Relaxed structures from a DFT study of an uncharged 180° domain wall in an SnS-type monolayer of GeS

They can include metastable forms, forms that only their symmetry keeps from distorting, and reference structures, such as a clean host or a free molecule. Many lattices were held, and may come from another functional.

A free-standing sheet (12 Ge and 12 S atoms), relaxed in r2SCAN+rVV10:
24
Lattice="4.596 0 0 0 21.2092 0 0 0 17" pbc="T T F"
Ge 3.13 1.849 7.245
Ge 3.298 5.302 7.245
Ge 3.13 8.755 7.245
Ge 1.884 12.454 7.245
Ge 1.716 15.907 7.245
Ge 1.884 19.36 7.245
S 0.209 0 7.309
S 0.209 10.605 7.309
S 0.282 3.536 7.54
S 0.282 7.069 7.54
S 0.136 14.141 7.54
S 0.136 17.673 7.54
S 2.52 1.698 9.526
S 2.613 5.302 9.546
S 2.52 8.907 9.526
S 2.494 12.302 9.526
S 2.4 15.907 9.546
S 2.494 19.511 9.526
Ge 0.209 0 9.605
Ge 0.209 10.605 9.605
Ge 1.016 3.533 9.837
Ge 1.016 7.072 9.837
Ge 3.998 14.137 9.837
Ge 3.998 17.677 9.837

A free-standing sheet (12 Ge and 12 S atoms), relaxed in r2SCAN+rVV10:
24
Lattice="4.596 0 0 0 21.2092 0 0 0 17" pbc="T T F"
Ge 2.851 1.767 7.198
Ge 2.851 5.302 7.198
Ge 2.851 8.837 7.198
Ge 2.851 12.372 7.198
Ge 2.851 15.907 7.198
Ge 2.851 19.442 7.198
S 4.461 0 7.497
S 4.461 3.535 7.497
S 4.461 7.07 7.497
S 4.461 10.605 7.497
S 4.461 14.139 7.497
S 4.461 17.674 7.497
S 2.163 1.767 9.503
S 2.163 5.302 9.503
S 2.163 8.837 9.503
S 2.163 12.372 9.503
S 2.163 15.907 9.503
S 2.163 19.442 9.503
Ge 0.553 0 9.802
Ge 0.553 3.535 9.802
Ge 0.553 7.07 9.802
Ge 0.553 10.605 9.802
Ge 0.553 14.139 9.802
Ge 0.553 17.674 9.802

A free-standing sheet (12 Ge and 12 S atoms), relaxed in r2SCAN+rVV10:
24
Lattice="4.596 0 0 0 21.2092 0 0 0 17" pbc="T T F"
Ge 3.355 1.869 7.017
Ge 1.658 12.474 7.017
Ge 3.391 5.349 7.173
Ge 1.623 15.953 7.173
Ge 3.308 8.87 7.279
Ge 1.706 19.475 7.279
S 0.439 3.588 7.396
S 4.575 14.192 7.396
S 0.375 7.103 7.528
S 0.043 17.707 7.528
S 0.385 10.542 7.728
S 0.032 21.147 7.728
S 2.683 1.83 9.272
S 2.33 12.434 9.272
S 2.673 5.269 9.472
S 2.341 15.874 9.472
S 2.737 8.784 9.604
S 2.277 19.389 9.604
Ge 1.01 3.502 9.721
Ge 4.004 14.106 9.721
Ge 1.093 7.023 9.827
Ge 3.921 17.628 9.827
Ge 1.057 10.503 9.983
Ge 3.956 21.107 9.983

A free-standing sheet (20 Ge and 20 S atoms), relaxed in r2SCAN+rVV10:
40
Lattice="4.596 0 0 0 35.3486 0 0 0 17" pbc="T T F"
Ge 3.14 1.869 7.219
Ge 3.311 5.353 7.227
Ge 3.313 8.837 7.236
Ge 3.311 12.321 7.227
Ge 3.14 15.806 7.219
Ge 1.873 19.543 7.219
Ge 1.703 23.027 7.227
Ge 1.701 26.511 7.236
Ge 1.703 29.996 7.227
Ge 1.873 33.48 7.219
S 0.209 0 7.277
S 0.209 17.674 7.277
S 0.286 3.567 7.52
S 0.335 7.091 7.534
S 0.335 10.583 7.534
S 0.286 14.108 7.52
S 0.131 21.241 7.52
S 0.083 24.765 7.534
S 0.083 28.257 7.534
S 0.131 31.782 7.52
S 2.526 1.709 9.497
S 2.626 5.33 9.532
S 2.628 8.837 9.546
S 2.626 12.345 9.532
S 2.526 15.965 9.497
S 2.488 19.384 9.497
S 2.388 23.004 9.532
S 2.386 26.511 9.546
S 2.388 30.019 9.532
S 2.488 33.639 9.497
Ge 0.209 0 9.571
Ge 0.209 17.674 9.571
Ge 1.028 3.551 9.812
Ge 1.015 7.082 9.845
Ge 1.015 10.592 9.845
Ge 1.028 14.123 9.812
Ge 3.986 21.226 9.812
Ge 3.999 24.756 9.845
Ge 3.999 28.267 9.845
Ge 3.986 31.797 9.812

A free-standing sheet (20 Ge and 20 S atoms), relaxed in r2SCAN+rVV10:
40
Lattice="4.596 0 0 0 35.3486 0 0 0 17" pbc="T T F"
Ge 2.851 1.767 7.198
Ge 2.851 5.302 7.198
Ge 2.851 8.837 7.198
Ge 2.851 12.372 7.198
Ge 2.851 15.907 7.198
Ge 2.851 19.442 7.198
Ge 2.851 22.977 7.198
Ge 2.851 26.511 7.198
Ge 2.851 30.046 7.198
Ge 2.851 33.581 7.198
S 4.461 0 7.497
S 4.461 3.535 7.497
S 4.461 7.07 7.497
S 4.461 10.605 7.497
S 4.461 14.139 7.497
S 4.461 17.674 7.497
S 4.461 21.209 7.497
S 4.461 24.744 7.497
S 4.461 28.279 7.497
S 4.461 31.814 7.497
S 2.163 1.767 9.503
S 2.163 5.302 9.503
S 2.163 8.837 9.503
S 2.163 12.372 9.503
S 2.163 15.907 9.503
S 2.163 19.442 9.503
S 2.163 22.977 9.503
S 2.163 26.511 9.503
S 2.163 30.046 9.503
S 2.163 33.581 9.503
Ge 0.553 0 9.802
Ge 0.553 3.535 9.802
Ge 0.553 7.07 9.802
Ge 0.553 10.605 9.802
Ge 0.553 14.139 9.802
Ge 0.553 17.674 9.802
Ge 0.553 21.209 9.802
Ge 0.553 24.744 9.802
Ge 0.553 28.279 9.802
Ge 0.553 31.814 9.802

A free-standing sheet (20 Ge and 20 S atoms), relaxed in r2SCAN+rVV10:
40
Lattice="4.596 0 0 0 35.3486 0 0 0 17" pbc="T T F"
Ge 3.346 1.874 7.033
Ge 1.668 19.548 7.033
Ge 3.392 5.36 7.147
Ge 1.622 23.034 7.147
Ge 3.384 8.861 7.189
Ge 3.39 12.368 7.222
Ge 1.63 26.536 7.189
Ge 1.623 30.042 7.222
Ge 3.316 15.906 7.287
Ge 1.698 33.58 7.287
S 0.438 3.597 7.389
S 4.576 21.271 7.389
S 0.405 7.108 7.471
S 0.405 10.608 7.502
S 0.013 24.782 7.471
S 0.012 28.283 7.502
S 0.379 14.132 7.553
S 0.039 31.807 7.553
S 0.391 17.598 7.709
S 0.027 35.272 7.709
S 2.689 1.844 9.291
S 2.325 19.518 9.291
S 2.677 5.309 9.447
S 2.337 22.984 9.447
S 2.703 8.833 9.498
S 2.703 12.334 9.529
S 2.31 26.508 9.498
S 2.311 30.008 9.529
S 2.736 15.845 9.611
S 2.278 33.519 9.611
Ge 1.018 3.536 9.713
Ge 3.996 21.21 9.713
Ge 1.092 7.074 9.778
Ge 1.086 10.581 9.811
Ge 3.921 24.748 9.778
Ge 3.928 28.255 9.811
Ge 1.094 14.082 9.853
Ge 3.92 31.757 9.853
Ge 1.048 17.568 9.967
Ge 3.966 35.242 9.967

A free-standing sheet (12 Ge and 12 S atoms), relaxed in PBEsol:
24
Lattice="4.0314 0 0 0 22.4169 0 0 0 17" pbc="T T F"
S 0.183 0 7.311
Ge 2.403 1.879 7.332
S 0.217 3.729 7.342
Ge 2.551 5.604 7.307
S 0.217 7.479 7.342
Ge 2.403 9.33 7.332
S 0.183 11.208 7.311
Ge 1.995 13.087 7.332
S 0.149 14.938 7.342
Ge 1.847 16.813 7.307
S 0.149 18.687 7.342
Ge 1.995 20.538 7.332
Ge 0.183 0 9.652
S 2.217 1.858 9.675
Ge 0.499 3.743 9.689
S 2.242 5.604 9.654
Ge 0.499 7.465 9.689
S 2.217 9.35 9.675
Ge 0.183 11.208 9.652
S 2.181 13.066 9.675
Ge 3.899 14.951 9.689
S 2.155 16.813 9.654
Ge 3.899 18.674 9.689
S 2.181 20.559 9.675

A free-standing sheet (12 Ge and 12 S atoms), relaxed in PBEsol:
24
Lattice="4.0314 0 0 0 22.4169 0 0 0 17" pbc="T T F"
Ge 2.373 1.868 7.288
Ge 2.373 5.604 7.288
Ge 2.373 9.34 7.288
Ge 2.373 13.077 7.288
Ge 2.373 16.813 7.288
Ge 2.373 20.549 7.288
S 0.009 0 7.36
S 0.009 3.736 7.36
S 0.009 7.472 7.36
S 0.009 11.208 7.36
S 0.009 14.945 7.36
S 0.009 18.681 7.36
S 2.025 1.868 9.64
S 2.025 5.604 9.64
S 2.025 9.34 9.64
S 2.025 13.077 9.64
S 2.025 16.813 9.64
S 2.025 20.549 9.64
Ge 0.357 0 9.712
Ge 0.357 3.736 9.712
Ge 0.357 7.472 9.712
Ge 0.357 11.208 9.712
Ge 0.357 14.945 9.712
Ge 0.357 18.681 9.712

A free-standing sheet (12 Ge and 12 S atoms), relaxed in PBEsol:
24
Lattice="4.0314 0 0 0 22.4169 0 0 0 17" pbc="T T F"
S 0.169 0.004 7.316
Ge 2.323 1.881 7.343
S 0.208 3.727 7.334
Ge 2.544 5.611 7.307
S 0.225 7.477 7.346
Ge 2.466 9.334 7.32
S 0.198 11.212 7.316
Ge 2.075 13.089 7.343
S 0.158 14.936 7.334
Ge 1.854 16.819 7.307
S 0.142 18.685 7.346
Ge 1.932 20.542 7.32
S 2.214 1.864 9.684
Ge 0.45 3.743 9.68
S 2.24 5.6 9.654
Ge 0.528 7.466 9.693
S 2.224 9.349 9.666
Ge 0.307 11.196 9.657
S 2.184 13.073 9.684
Ge 3.948 14.951 9.68
S 2.158 16.808 9.654
Ge 3.87 18.674 9.693
S 2.174 20.558 9.666
Ge 0.059 22.405 9.657

A free-standing sheet (20 Ge and 20 S atoms), relaxed in PBEsol:
40
Lattice="4.0314 0 0 0 37.3616 0 0 0 17" pbc="T T F"
S 0.183 0 7.31
Ge 2.418 1.885 7.331
S 0.225 3.734 7.348
Ge 2.593 5.617 7.296
Ge 2.615 9.34 7.289
Ge 2.593 13.064 7.296
S 0.225 14.947 7.348
Ge 2.418 16.796 7.331
S 0.183 18.681 7.31
Ge 1.98 20.565 7.331
S 0.142 22.415 7.348
Ge 1.804 24.297 7.296
Ge 1.783 28.021 7.289
Ge 1.804 31.745 7.296
S 0.142 33.628 7.348
Ge 1.98 35.477 7.331
S 0.254 7.476 7.357
S 0.254 11.205 7.357
S 0.112 26.156 7.357
S 0.112 29.886 7.357
S 2.26 5.608 9.646
S 2.272 9.34 9.641
S 2.26 13.073 9.646
S 2.138 24.289 9.646
S 2.126 28.021 9.641
S 2.138 31.753 9.646
Ge 0.183 0 9.651
S 2.219 1.86 9.674
Ge 0.524 3.752 9.694
Ge 0.595 7.479 9.709
Ge 0.595 11.202 9.709
Ge 0.524 14.929 9.694
S 2.219 16.821 9.674
Ge 0.183 18.681 9.651
S 2.179 20.541 9.674
Ge 3.874 22.433 9.694
Ge 3.803 26.16 9.709
Ge 3.803 29.883 9.709
Ge 3.874 33.61 9.694
S 2.179 35.501 9.674

A free-standing sheet (20 Ge and 20 S atoms), relaxed in PBEsol:
40
Lattice="4.0314 0 0 0 37.3616 0 0 0 17" pbc="T T F"
Ge 2.373 1.868 7.288
Ge 2.373 5.604 7.288
Ge 2.373 9.34 7.288
Ge 2.373 13.077 7.288
Ge 2.373 16.813 7.288
Ge 2.373 20.549 7.288
Ge 2.373 24.285 7.288
Ge 2.373 28.021 7.288
Ge 2.373 31.757 7.288
Ge 2.373 35.493 7.288
S 0.009 0 7.36
S 0.009 3.736 7.36
S 0.009 7.472 7.36
S 0.009 11.208 7.36
S 0.009 14.945 7.36
S 0.009 18.681 7.36
S 0.009 22.417 7.36
S 0.009 26.153 7.36
S 0.009 29.889 7.36
S 0.009 33.625 7.36
S 2.025 1.868 9.64
S 2.025 5.604 9.64
S 2.025 9.34 9.64
S 2.025 13.077 9.64
S 2.025 16.813 9.64
S 2.025 20.549 9.64
S 2.025 24.285 9.64
S 2.025 28.021 9.64
S 2.025 31.757 9.64
S 2.025 35.493 9.64
Ge 0.357 0 9.712
Ge 0.357 3.736 9.712
Ge 0.357 7.472 9.712
Ge 0.357 11.208 9.712
Ge 0.357 14.945 9.712
Ge 0.357 18.681 9.712
Ge 0.357 22.417 9.712
Ge 0.357 26.153 9.712
Ge 0.357 29.889 9.712
Ge 0.357 33.625 9.712

A free-standing sheet (20 Ge and 20 S atoms), relaxed in PBEsol:
40
Lattice="4.0314 0 0 0 37.3616 0 0 0 17" pbc="T T F"
S 0.168 0.002 7.315
Ge 2.331 1.884 7.344
S 0.213 3.73 7.337
Ge 2.573 5.62 7.3
Ge 2.613 9.344 7.29
Ge 2.604 13.068 7.293
Ge 2.485 16.799 7.316
S 0.198 18.683 7.315
Ge 2.067 20.564 7.344
S 0.154 22.411 7.337
Ge 1.825 24.301 7.3
Ge 1.785 28.025 7.29
Ge 1.794 31.749 7.293
Ge 1.913 35.48 7.316
S 0.25 7.477 7.355
S 0.255 11.207 7.358
S 0.234 14.944 7.353
S 0.116 26.158 7.355
S 0.112 29.888 7.358
S 0.132 33.625 7.353
S 2.25 5.605 9.647
S 2.27 9.342 9.642
S 2.266 13.072 9.645
S 2.148 24.286 9.647
S 2.128 28.023 9.642
S 2.132 31.753 9.645
S 2.214 1.866 9.685
Ge 0.469 3.75 9.684
Ge 0.588 7.481 9.707
Ge 0.597 11.205 9.71
Ge 0.558 14.929 9.7
S 2.228 16.819 9.663
Ge 0.315 18.665 9.656
S 2.184 20.546 9.685
Ge 3.929 22.431 9.684
Ge 3.81 26.162 9.707
Ge 3.801 29.885 9.71
Ge 3.84 33.609 9.7
S 2.17 35.499 9.663
Ge 0.051 37.346 9.656

A free-standing sheet (12 Ge and 12 S atoms), relaxed in LDA:
24
Lattice="3.9646 0 0 0 22.2894 0 0 0 17" pbc="T T F"
S 0.18 0 7.322
Ge 2.323 1.864 7.334
S 0.207 3.709 7.341
Ge 2.455 5.572 7.316
S 0.207 7.436 7.341
Ge 2.323 9.281 7.334
S 0.18 11.145 7.322
Ge 2.002 13.009 7.334
S 0.153 14.854 7.341
Ge 1.87 16.717 7.316
S 0.153 18.58 7.341
Ge 2.002 20.425 7.334
Ge 0.18 0 9.657
S 2.176 1.85 9.671
Ge 0.439 3.72 9.679
S 2.197 5.572 9.655
Ge 0.439 7.425 9.679
S 2.176 9.295 9.671
Ge 0.18 11.145 9.657
S 2.149 12.995 9.671
Ge 3.886 14.865 9.679
S 2.128 16.717 9.655
Ge 3.886 18.57 9.679
S 2.149 20.439 9.671

A free-standing sheet (12 Ge and 12 S atoms), relaxed in LDA:
24
Lattice="3.9646 0 0 0 22.2894 0 0 0 17" pbc="T T F"
Ge 2.322 1.857 7.296
Ge 2.322 5.572 7.296
Ge 2.322 9.287 7.296
Ge 2.322 13.002 7.296
Ge 2.322 16.717 7.296
Ge 2.322 20.432 7.296
S 0.02 0 7.361
S 0.02 3.715 7.361
S 0.02 7.43 7.361
S 0.02 11.145 7.361
S 0.02 14.86 7.361
S 0.02 18.575 7.361
S 2.002 1.857 9.639
S 2.002 5.572 9.639
S 2.002 9.287 9.639
S 2.002 13.002 9.639
S 2.002 16.717 9.639
S 2.002 20.432 9.639
Ge 0.34 0 9.704
Ge 0.34 3.715 9.704
Ge 0.34 7.43 9.704
Ge 0.34 11.145 9.704
Ge 0.34 14.86 9.704
Ge 0.34 18.575 9.704

A free-standing sheet (12 Ge and 12 S atoms), relaxed in LDA:
24
Lattice="3.9646 0 0 0 22.2894 0 0 0 17" pbc="T T F"
S 0.17 0.003 7.324
Ge 2.256 1.864 7.34
S 0.199 3.707 7.335
Ge 2.448 5.577 7.317
S 0.213 7.434 7.344
Ge 2.377 9.283 7.327
S 0.19 11.148 7.324
Ge 2.069 13.009 7.34
S 0.161 14.852 7.335
Ge 1.877 16.722 7.317
S 0.148 18.578 7.344
Ge 1.948 20.428 7.327
S 2.172 1.854 9.676
Ge 0.395 3.719 9.673
S 2.195 5.569 9.656
Ge 0.466 7.425 9.683
S 2.182 9.295 9.665
Ge 0.274 11.138 9.66
S 2.153 12.999 9.676
Ge 3.93 14.864 9.673
S 2.13 16.713 9.656
Ge 3.859 18.57 9.683
S 2.143 20.44 9.665
Ge 0.086 22.283 9.66

A free-standing sheet (20 Ge and 20 S atoms), relaxed in LDA:
40
Lattice="3.9646 0 0 0 37.149 0 0 0 17" pbc="T T F"
S 0.18 0 7.321
Ge 2.347 1.87 7.333
S 0.215 3.713 7.347
Ge 2.514 5.583 7.304
Ge 2.539 9.287 7.298
Ge 2.514 12.991 7.304
S 0.215 14.862 7.347
Ge 2.347 16.704 7.333
S 0.18 18.575 7.321
Ge 1.978 20.445 7.333
S 0.145 22.287 7.347
Ge 1.811 24.158 7.304
Ge 1.786 27.862 7.298
Ge 1.811 31.566 7.304
S 0.145 33.436 7.347
Ge 1.978 35.279 7.333
S 0.241 7.432 7.357
S 0.241 11.142 7.357
S 0.119 26.007 7.357
S 0.119 29.717 7.357
S 2.214 5.574 9.646
S 2.226 9.287 9.642
S 2.214 13 9.646
S 2.111 24.149 9.646
S 2.099 27.862 9.642
S 2.111 31.575 9.646
Ge 0.18 0 9.655
S 2.18 1.852 9.669
Ge 0.476 3.729 9.686
Ge 0.552 7.435 9.701
Ge 0.552 11.139 9.701
Ge 0.476 14.846 9.686
S 2.18 16.722 9.669
Ge 0.18 18.575 9.655
S 2.145 20.427 9.669
Ge 3.849 22.303 9.686
Ge 3.773 26.01 9.701
Ge 3.773 29.714 9.701
Ge 3.849 33.42 9.686
S 2.145 35.297 9.669

A free-standing sheet (20 Ge and 20 S atoms), relaxed in LDA:
40
Lattice="3.9646 0 0 0 37.149 0 0 0 17" pbc="T T F"
Ge 2.322 1.857 7.296
Ge 2.322 5.572 7.296
Ge 2.322 9.287 7.296
Ge 2.322 13.002 7.296
Ge 2.322 16.717 7.296
Ge 2.322 20.432 7.296
Ge 2.322 24.147 7.296
Ge 2.322 27.862 7.296
Ge 2.322 31.577 7.296
Ge 2.322 35.292 7.296
S 0.02 0 7.361
S 0.02 3.715 7.361
S 0.02 7.43 7.361
S 0.02 11.145 7.361
S 0.02 14.86 7.361
S 0.02 18.575 7.361
S 0.02 22.289 7.361
S 0.02 26.004 7.361
S 0.02 29.719 7.361
S 0.02 33.434 7.361
S 2.002 1.857 9.639
S 2.002 5.572 9.639
S 2.002 9.287 9.639
S 2.002 13.002 9.639
S 2.002 16.717 9.639
S 2.002 20.432 9.639
S 2.002 24.147 9.639
S 2.002 27.862 9.639
S 2.002 31.577 9.639
S 2.002 35.292 9.639
Ge 0.34 0 9.704
Ge 0.34 3.715 9.704
Ge 0.34 7.43 9.704
Ge 0.34 11.145 9.704
Ge 0.34 14.86 9.704
Ge 0.34 18.575 9.704
Ge 0.34 22.289 9.704
Ge 0.34 26.004 9.704
Ge 0.34 29.719 9.704
Ge 0.34 33.434 9.704

A free-standing sheet (20 Ge and 20 S atoms), relaxed in LDA:
40
Lattice="3.9646 0 0 0 37.149 0 0 0 17" pbc="T T F"
S 0.169 0.002 7.324
Ge 2.269 1.868 7.341
S 0.206 3.709 7.339
Ge 2.493 5.586 7.307
Ge 2.538 9.291 7.298
Ge 2.527 12.995 7.302
Ge 2.408 16.706 7.323
S 0.192 18.577 7.324
Ge 2.056 20.443 7.341
S 0.155 22.284 7.339
Ge 1.832 24.16 7.307
Ge 1.787 27.865 7.298
Ge 1.798 31.57 7.302
Ge 1.917 35.28 7.323
S 0.239 7.433 7.355
S 0.243 11.144 7.358
S 0.225 14.86 7.353
S 0.122 26.007 7.355
S 0.117 29.719 7.358
S 0.136 33.435 7.353
S 2.207 5.572 9.647
S 2.226 9.288 9.642
S 2.221 12.999 9.645
S 2.118 24.146 9.647
S 2.099 27.862 9.642
S 2.104 31.574 9.645
S 2.174 1.855 9.676
Ge 0.425 3.726 9.677
Ge 0.544 7.437 9.698
Ge 0.556 11.141 9.702
Ge 0.511 14.846 9.693
S 2.188 16.723 9.661
Ge 0.287 18.564 9.659
S 2.151 20.43 9.676
Ge 3.9 22.301 9.677
Ge 3.781 26.011 9.698
Ge 3.769 29.716 9.702
Ge 3.814 33.421 9.693
S 2.137 35.297 9.661
Ge 0.074 37.138 9.659
